Relaxed structures: amorphous La oxynitride with 23% N

A learned potential made each cell by melting and quenching, and DFT then relaxed it at 0 K.

A cell of the glass, with its volume free (La43N13O45), relaxed in r2SCAN+rVV10:
101
Lattice="12.3069 0 0 0 12.3069 0 0 0 12.3069" pbc="T T T"
La 6.447 1.781 0.083
O 10.211 6.177 0.099
O 2.884 10.049 0.226
O 0.141 8.277 0.282
O 2.192 5.293 0.582
La 3.094 0.504 0.717
La 6.709 10.5 0.749
N 4.471 2.861 0.962
N 7.7 3.704 1.027
La 3.784 7.843 0.999
O 1.527 1.968 1.237
O 11.349 11.35 1.281
N 8.508 9.08 1.433
O 5.768 6.46 1.5
N 8.284 0.37 1.57
O 10.704 3.524 1.6
O 5.074 12.045 1.808
O 5.464 9.136 2.214
La 0.595 9.617 2.221
La 10.85 5.793 2.257
La 2.208 3.869 2.52
La 5.724 4.374 2.451
La 12.253 1.008 2.667
La 8.931 2.442 2.73
N 2.503 8.372 2.826
La 7.249 7.76 3.023
La 9.41 10.913 3.111
La 3.903 10.269 3.502
N 1.639 11.722 3.459
O 0.49 5.507 3.58
La 6.024 0.839 3.69
O 9.267 6.435 3.725
O 3.672 5.136 3.899
O 4.265 2.382 4.037
O 11.36 9.436 3.982
O 7.092 3.145 4.118
O 0.978 2.62 4.242
N 10.889 0.07 4.4
O 6.43 5.98 4.622
La 2.498 6.937 4.633
O 8.065 9.342 4.605
O 8.011 0.025 4.788
O 10.092 3.244 4.963
La 2.682 1.147 5.117
N 4.866 11.71 5.212
La 12.099 4.432 5.431
La 8.433 4.916 5.357
O 3.948 8.666 5.507
La 0.151 11.091 5.526
La 10.034 8.207 5.579
La 5.029 3.896 5.663
La 9.744 1.084 6.046
La 7.094 10.775 6.209
O 10.366 6.011 6.425
O 1.168 6.07 6.517
La 5.87 7.317 6.563
O 3.207 2.915 6.726
O 11.741 9.315 6.922
O 2.248 0.029 7.23
La 3.717 10.334 7.156
O 11.493 0.109 7.336
O 7.535 5.633 7.379
O 6.143 2.515 7.53
N 8.688 8.843 7.628
N 4.512 5.677 7.668
O 8.495 11.961 7.741
La 2.328 4.732 8.073
N 5.335 8.922 8.203
La 0.503 7.661 8.322
O 5.348 11.822 8.448
La 4.053 1.534 8.471
La 10.447 10.581 8.584
La 9.363 6.532 8.719
La 6.285 4.422 8.974
La 0.919 0.859 9.114
La 7.217 0.885 9.186
O 2.381 9.331 9.178
La 7.292 9.536 9.445
O 11.504 5.963 9.452
O 2.272 2.89 9.557
La 4.086 7.44 9.633
N 2.069 6.325 9.85
O 11.597 8.916 9.894
O 8.151 5.037 10.246
O 5.388 2.489 10.267
O 11.761 11.89 10.328
O 8.373 7.83 10.504
La 4.339 10.755 10.462
N 2.601 12.268 10.537
O 8.668 1.804 10.848
O 5.183 5.614 10.798
O 9.086 10.621 10.768
La 1.031 10.159 11.01
O 6.307 11.913 11.105
La 3.536 3.967 11.431
O 5.563 8.68 11.411
La 0.441 6.171 11.473
La 9.449 3.885 11.782
La 7.034 6.512 11.866
La 9.915 0.031 11.95
La 10.052 8.625 11.971

A cell of the glass, with its volume free (La44N14O45), relaxed in r2SCAN+rVV10:
103
Lattice="12.4274 0 0 0 12.4274 0 0 0 12.4274" pbc="T T T"
La 0.56 9.141 0.029
La 3.079 12.033 0.305
La 6.139 6.405 0.368
O 7.418 10.649 0.53
La 9.543 9.234 0.591
La 8.949 3.588 0.701
La 4.613 2.815 0.905
La 11.413 12.415 1.066
La 11.772 6.019 1.156
La 0.823 2.66 1.256
La 2.781 6.115 1.272
O 7.716 7.849 1.332
La 7.771 0.342 1.643
O 1.192 10.961 1.682
O 7.182 4.937 2.047
N 4.361 7.733 2.111
O 1.151 7.797 2.051
N 2.731 1.612 2.22
O 10.536 7.765 2.21
O 9.81 11.214 2.184
N 5.947 1.589 2.312
O 4.267 10.878 2.261
O 1.251 4.655 2.389
O 10.335 4.738 2.402
La 6.362 9.516 2.436
O 4.26 4.673 2.555
O 8.698 2.243 2.731
O 11.928 1.402 3.015
La 2.816 9.286 3.064
La 8.807 6.458 3.26
O 6.932 11.51 3.575
La 6.742 3.316 3.695
La 1.257 0.05 3.844
La 4.875 0.231 3.751
La 5.088 6.532 4.004
La 11.843 8.492 4.035
La 10.407 3.043 4.144
La 2.754 3.577 4.113
O 7.049 7.974 4.236
La 9.992 11.691 4.682
N 12.197 10.784 4.77
O 8.413 4.274 4.961
O 3.837 8.316 4.991
N 10.134 7.297 5.136
O 4.719 2.323 5.205
O 2.965 11.47 5.328
N 3.68 5.287 5.446
O 1.564 1.865 5.553
O 9.518 1.33 5.775
O 0.528 7.882 6.121
O 11.295 4.035 6.167
La 8.274 8.412 6.246
La 4.791 9.954 6.609
N 9.061 10.59 6.594
La 2.724 7.037 6.704
La 1.006 10.217 6.815
La 3.45 0.909 6.88
La 11.238 6.331 6.895
La 4.866 4.117 7.122
La 7.746 0.09 7.211
La 0.074 2.42 7.324
La 8.848 3.683 7.356
N 5.375 12.107 7.46
O 6.427 8.709 7.795
N 2.981 9.247 7.832
N 6.908 4.831 8.065
O 9.747 7.669 8.176
N 4.004 6.007 8.531
O 1.711 0.788 8.559
O 12.032 10.465 8.578
O 4.356 2.389 8.721
N 7.825 2.017 8.81
O 1.099 3.871 8.872
O 10.396 4.788 8.936
La 9.851 9.901 8.882
La 6.145 6.835 9.042
O 11.229 1.506 9.202
O 8.03 11.498 9.521
La 5.526 0.446 9.795
La 6.495 3.528 10.134
La 0.23 12.065 10.105
La 2.517 2.321 10.249
La 3.377 9.142 10.156
La 2.571 5.567 10.303
La 9.584 6.5 10.41
La 9.155 0.98 10.468
La 11.647 3.492 10.546
O 8.745 8.714 10.743
O 4.686 10.96 10.846
La 6.787 9.894 10.897
O 5.441 7.975 11.04
O 7.52 5.398 11.165
O 1.819 10.563 11.157
N 4.207 1.393 11.505
O 2.098 7.498 11.507
O 11.159 10.851 11.727
O 1.189 1.036 11.811
O 7.48 2.078 11.804
O 1.212 4.176 11.844
O 4.295 4.911 11.815
O 10.493 4.937 11.946
O 11.194 7.687 11.903
N 10.54 1.875 12.289

A cell of the glass, with its volume free (La43N13O45), relaxed in r2SCAN+rVV10:
101
Lattice="12.3537 0 0 0 12.3537 0 0 0 12.3537" pbc="T T T"
O 1.163 3.145 0.212
O 9.212 5.374 0.152
O 4.151 0.86 0.629
O 7.563 1.416 0.623
O 3.963 10.155 0.761
La 2.6 8.139 0.911
La 11.868 10.271 1.065
O 4.882 7.409 1.207
O 7.149 10.191 1.294
O 10.32 2.732 1.481
La 3.221 2.992 1.543
La 12.311 1.324 1.602
O 1.27 11.705 2.036
O 10.154 8.728 2.082
O 10.477 12.001 2.067
O 6.907 5.266 2.284
O 11.711 5.554 2.348
La 5.173 11.66 2.283
La 9.265 4.816 2.436
O 0.863 8.715 2.375
La 8.778 1.107 2.599
O 1.361 2.395 3.17
La 5.322 6.723 3.247
La 8.37 9.797 3.328
O 4.582 1.296 3.508
N 3.988 4.581 3.459
La 5.929 3.264 3.557
La 11.436 7.586 3.681
O 8.395 3.026 3.761
O 7.253 11.993 3.758
La 1.732 10.44 3.927
O 4.062 10.589 4.031
La 0.408 4.268 4.134
O 6.904 8.268 4.295
O 9.784 5.759 4.552
La 2.69 1.356 4.922
O 9.761 8.765 4.964
O 0.423 8.821 5.235
O 4.084 7.275 5.49
N 1.068 11.999 5.651
La 6.274 0.72 5.807
O 1.165 5.729 5.768
La 5.364 9.49 5.801
N 5.639 3.321 5.863
La 9.328 3.658 5.878
La 3.835 4.871 5.888
N 11.669 3.251 5.97
La 8.361 7.077 6.065
O 2.323 3.131 6.47
La 11.552 0.8 6.581
La 2.021 7.83 6.573
O 3.891 0.468 6.823
La 11.026 9.496 6.824
O 8.161 1.851 6.87
N 6.608 11.194 7.16
O 3.569 9.504 7.328
O 6.538 8.045 7.445
N 8.532 5.118 7.528
La 0.599 4.367 7.596
La 2.013 11.412 7.749
O 9.63 7.924 7.922
N 10.188 11.397 7.874
La 6.653 3.742 8.129
La 3.557 2.204 8.362
O 4.513 4.742 8.432
O 0.501 9.582 8.364
N 0.384 0.728 8.489
La 8.322 0.335 8.614
O 2.088 6.663 8.637
La 4.694 7.408 8.747
La 7.919 9.269 8.92
O 5.833 1.603 9.028
La 5.107 11.369 8.972
O 1.847 3.485 9.399
La 9.412 5.903 9.573
O 3.212 0.309 9.883
La 11.392 11.426 9.908
O 4.619 9.339 10.018
La 0.744 8.002 10.152
La 0.297 2.105 10.422
O 11.079 3.925 10.418
N 7.065 11.149 10.372
N 9.728 0.745 10.588
O 7.388 3.817 10.592
La 3.147 5.009 10.663
N 7.719 7.679 10.711
O 4.812 6.613 10.877
N 11.204 6.977 10.9
La 5.72 1.832 11.441
La 9.272 2.848 11.6
O 10.287 10.072 11.603
O 0.327 0.171 11.866
O 1.681 6.454 11.894
La 5.812 8.986 11.927
O 1.301 9.574 11.853
La 2.589 11.68 11.982
N 4.637 3.779 12.122
La 8.492 11.588 12.087
La 6.421 5.452 12.153
La 9.5 7.851 12.246
La 12.015 5.196 12.343

A cell of the glass, with its volume free (La44N14O45), relaxed in r2SCAN+rVV10:
103
Lattice="12.4047 0 0 0 12.4047 0 0 0 12.4047" pbc="T T T"
La 6.062 6.501 0.12
La 12.353 6.565 0.085
N 0.838 10.025 0.073
N 10.276 7.476 0.232
O 7.465 1.515 0.317
O 1.868 3.584 0.647
La 2.876 8.926 0.586
O 4.36 1.365 0.743
N 9.698 11.047 0.697
La 9.337 5.366 0.9
O 7.064 4.457 1.44
O 6.649 10.685 1.407
O 1.547 7.176 1.557
N 4.487 7.165 1.691
La 11.947 11.289 1.695
N 7.658 7.573 1.884
La 2.444 1.791 2.13
La 2.991 5.387 2.092
La 6.171 2.393 2.19
O 11.278 5.615 2.353
La 5.496 9.093 2.725
La 8.446 11.587 2.712
O 4.076 3.411 2.798
O 2.993 9.631 2.751
La 9.815 7.922 2.981
O 1.193 0.023 3.066
O 11.829 9.444 3.265
La 6.7 5.987 3.479
N 7.283 1.087 3.839
O 1.144 3.011 3.827
La 1.165 7.973 3.782
O 10.661 12.339 3.893
O 3.609 1.038 4.298
La 11.964 4.821 4.326
O 2.077 5.764 4.267
O 8.809 6.147 4.407
N 8.87 9.752 4.376
La 2.737 11.215 4.36
O 5.753 7.813 4.713
O 5.088 10.764 4.668
La 0.22 1.248 5.006
O 5.056 5.013 5.003
La 3.25 3.393 5.078
O 11.738 7.075 5.198
La 11.027 10.387 5.305
La 5.662 0.499 5.461
La 9.142 1.188 5.482
O 10.974 2.907 5.666
O 1.995 8.796 5.845
La 6.938 9.584 5.758
La 3.914 6.9 6.101
O 1.064 11.733 6.208
La 9.446 6.908 6.509
O 4.809 2.4 6.702
O 1.737 2.363 6.794
La 6.391 4.181 6.757
O 7.359 11.613 6.939
O 10.447 12.101 6.9
N 7.928 2.305 7.096
O 10.701 8.957 7.301
O 2.004 6.046 7.444
La 0.278 7.608 7.505
O 7.695 8.42 7.608
La 2.531 10.312 7.658
O 11.257 5.734 7.837
N 5.059 5.783 7.864
O 4.323 11.863 7.948
N 8.339 5.399 8.013
La 0.736 4.115 8.05
La 9.646 3.399 8.189
La 3.398 1.524 8.341
La 12.121 0.222 8.432
O 3.947 8.533 8.374
La 9.082 10.333 8.432
La 6.97 0.844 8.683
La 6.794 6.768 9.094
O 11.703 2.495 9.17
N 1.024 10.849 9.333
La 3.379 6.165 9.49
La 5.323 9.945 9.688
O 10.514 11.606 9.822
O 5.336 1.932 10.029
O 8.549 2.151 9.982
N 1.947 4.324 9.975
La 10.106 6.451 10.037
O 12.341 7.461 10.048
O 9.403 8.685 10.102
O 2.01 1.453 10.231
O 7.325 11.424 10.282
La 11.736 9.638 10.728
O 6.323 8.302 10.985
N 4.957 4.997 11.057
La 7.034 3.407 11.2
O 8.129 5.551 11.192
La 1.973 11.822 11.297
La 0.168 2.924 11.363
La 3.566 3.164 11.354
N 4.052 10.666 11.446
La 9.61 0.454 11.584
O 11.004 4.722 11.643
La 5.8 12.16 12.235
O 11.965 0.813 12.299
La 8.405 9.125 12.273

A cell of the glass, with its volume free (La43N13O45), relaxed in r2SCAN+rVV10:
101
Lattice="12.3926 0 0 0 12.3926 0 0 0 12.3926" pbc="T T T"
N 7.399 6.274 0.072
O 10.272 4.982 0.187
O 8.387 9.111 0.188
O 10.287 1.067 0.364
N 11.724 10.323 0.429
O 4.007 2.183 0.466
O 1.125 1.396 0.636
O 4.514 6.73 0.759
O 7.271 3.426 0.892
La 5.141 4.404 0.9
La 12.305 6.379 0.992
La 9.533 10.978 0.995
La 6.601 8.092 1.34
La 11.592 2.761 1.431
N 3.015 10.56 1.639
La 2.941 0.427 1.747
La 8.142 1.541 1.698
La 8.786 5.366 2.101
La 0.762 9.937 2.484
O 9.671 3.21 2.742
O 10.816 6.752 2.725
N 1.483 5.825 2.781
La 3.509 7.037 2.86
La 2.276 3.679 3.003
N 4.445 4.673 3.078
N 7.746 7.303 3.247
N 9.251 10.876 3.256
N 0.138 2.525 3.554
O 7.275 1.198 3.742
O 3.493 0.651 3.939
O 2.188 8.599 3.993
La 9.621 8.752 4.126
O 1.314 11.364 4.284
O 11.848 9.071 4.409
La 0.293 6.918 4.542
La 3.564 10.559 4.595
La 5.384 1.492 4.891
La 10.781 3.318 4.957
O 4.659 7.192 5.132
La 8.54 12.019 5.115
La 1.383 1.189 5.215
O 2.795 3.332 5.289
La 6.912 7.643 5.363
La 4.89 4.797 5.492
O 5.679 11.796 5.569
O 11.661 5.27 5.938
O 7.886 9.876 5.997
O 7.179 5.415 6.298
La 0.414 10.246 6.341
O 9.34 1.9 6.357
O 10.618 11.423 6.519
O 12.338 2.58 6.575
O 5.816 2.847 6.779
O 1.216 7.036 6.803
O 9.548 7.684 6.798
La 1.386 4.467 6.943
N 3.368 10.18 6.917
N 0.992 12.335 7.276
La 3.461 7.777 7.356
O 3.628 5.223 7.456
La 5.87 10.6 7.544
La 7.984 3.221 7.587
La 11.393 0.938 7.93
La 11.384 6.802 7.939
O 5.875 8.254 7.859
La 9.537 9.95 7.946
La 7.741 6.73 8.255
O 11.783 9.061 8.329
La 2.751 11.882 8.748
O 7.832 11.422 8.794
La 4.813 3.6 8.923
O 0.567 4.953 9.079
O 9.6 2.739 9.413
N 6.485 5.202 9.547
O 9.528 5.638 9.453
O 3.51 1.674 9.693
O 8.531 8.52 9.717
O 3.228 7.776 9.83
N 6.721 2.273 9.924
O 4.946 11.279 9.851
O 10.725 11.618 9.859
O 0.096 1.981 10.223
La 8.799 0.674 10.285
La 11.272 4.096 10.409
La 1.806 6.235 10.647
O 1.669 10.936 10.623
La 12.258 9.328 10.704
La 5.24 6.762 10.782
O 11.773 7.017 10.762
La 7.077 10.172 10.777
O 3.665 4.716 10.924
La 7.911 4.119 10.988
La 5.394 0.873 11.147
La 2.16 2.751 11.299
La 9.369 7.254 11.459
La 12.231 0.027 11.563
O 5.474 8.925 11.724
La 3.233 9.552 11.879
N 7.474 12.267 12.068
O 0.702 4.4 12.25
O 1.488 7.999 12.357

A cell of the glass, with its volume free (La43N13O45), relaxed in r2SCAN+rVV10:
101
Lattice="12.3148 0 0 0 12.3148 0 0 0 12.3148" pbc="T T T"
La 7.971 1.265 0.065
N 3.747 3.611 0.121
La 11.398 3.135 0.195
La 1.064 11.579 0.236
La 11.216 7.084 0.718
La 8.668 10.004 0.71
O 6.347 11.852 0.867
O 6.611 3.133 1.087
La 2.614 5.549 1.142
La 5.836 7.304 1.213
O 9.464 2.612 1.291
N 2.952 0.921 1.647
La 8.383 4.716 1.695
La 4.248 11.379 1.816
O 0.773 10.135 1.964
La 4.606 2.604 2.129
O 10.17 8.838 2.061
O 0.694 6.605 2.186
N 9.377 11.917 2.2
O 11.995 3.073 2.627
O 7.087 9.209 2.631
O 10.148 6.065 2.695
N 3.718 7.068 2.761
O 2.864 3.936 3.005
O 7.062 6.359 2.957
La 9.997 1.739 3.328
La 1.795 8.505 3.346
La 11.11 10.628 3.336
La 7.446 11.451 3.602
La 1.485 1.964 3.671
La 12.067 5.209 3.725
La 8.773 7.752 3.687
O 5.463 0.613 3.759
O 3.706 10.036 3.822
O 8.677 3.669 4.304
La 5.369 8.398 4.317
O 11.826 0.469 4.454
La 3.236 5.379 4.793
O 9.359 9.921 4.806
O 8.367 0.836 4.867
O 1.317 6.803 5.023
La 6.576 2.441 5.22
O 0.219 9.629 5.184
O 1.393 3.707 5.422
O 2.295 0.876 5.633
La 4.264 11.755 5.558
O 10.941 5.741 5.691
O 4.991 4.144 5.793
N 6.081 10.126 5.81
O 8.634 7.356 6.088
La 8.898 4.939 6.19
O 4.64 7.328 6.269
La 11.069 8.083 6.329
La 0.66 11.679 6.283
La 9.689 1.348 6.753
O 5.005 1.39 6.756
La 8.245 9.893 6.909
La 2.213 7.95 7.03
O 2.665 10.429 7.047
La 0.281 4.888 7.195
La 3.105 2.664 7.321
N 7.77 2.812 7.261
O 2.792 5.528 7.382
La 5.44 5.388 7.653
O 10.621 3.494 7.775
La 5.112 9.166 7.917
O 11.57 0.22 7.955
N 0.179 7.179 7.956
N 8.573 12.087 8.009
O 10.365 9.413 8.197
La 6.539 1.018 8.538
O 2.321 1.129 8.909
O 7.063 9.015 9.025
O 4.983 11.341 8.976
O 1.248 3.819 9.086
O 7.368 5.569 9.081
O 4.397 4.047 9.163
N 3.217 8.297 9.247
La 2.629 11.177 9.324
La 12.299 1.933 9.412
La 8.798 3.603 9.498
La 10.061 11.356 9.556
La 2.507 5.614 9.821
La 11.978 8.316 9.924
N 7.042 2.336 10.448
La 7.992 7.415 10.451
O 0.627 10.395 10.514
O 10.21 2.112 10.671
La 6.013 10.773 11.004
O 8.363 11.475 11.159
La 5.733 4.236 11.292
O 9.944 8.482 11.348
N 1.05 6.932 11.426
La 2.974 1.728 11.48
La 2.887 8.472 11.517
N 0.695 1.482 11.631
N 3.466 10.933 11.761
O 4.181 6.506 11.879
O 6.757 8.819 11.951
O 10.212 5.13 12.206
O 7.21 5.934 12.24
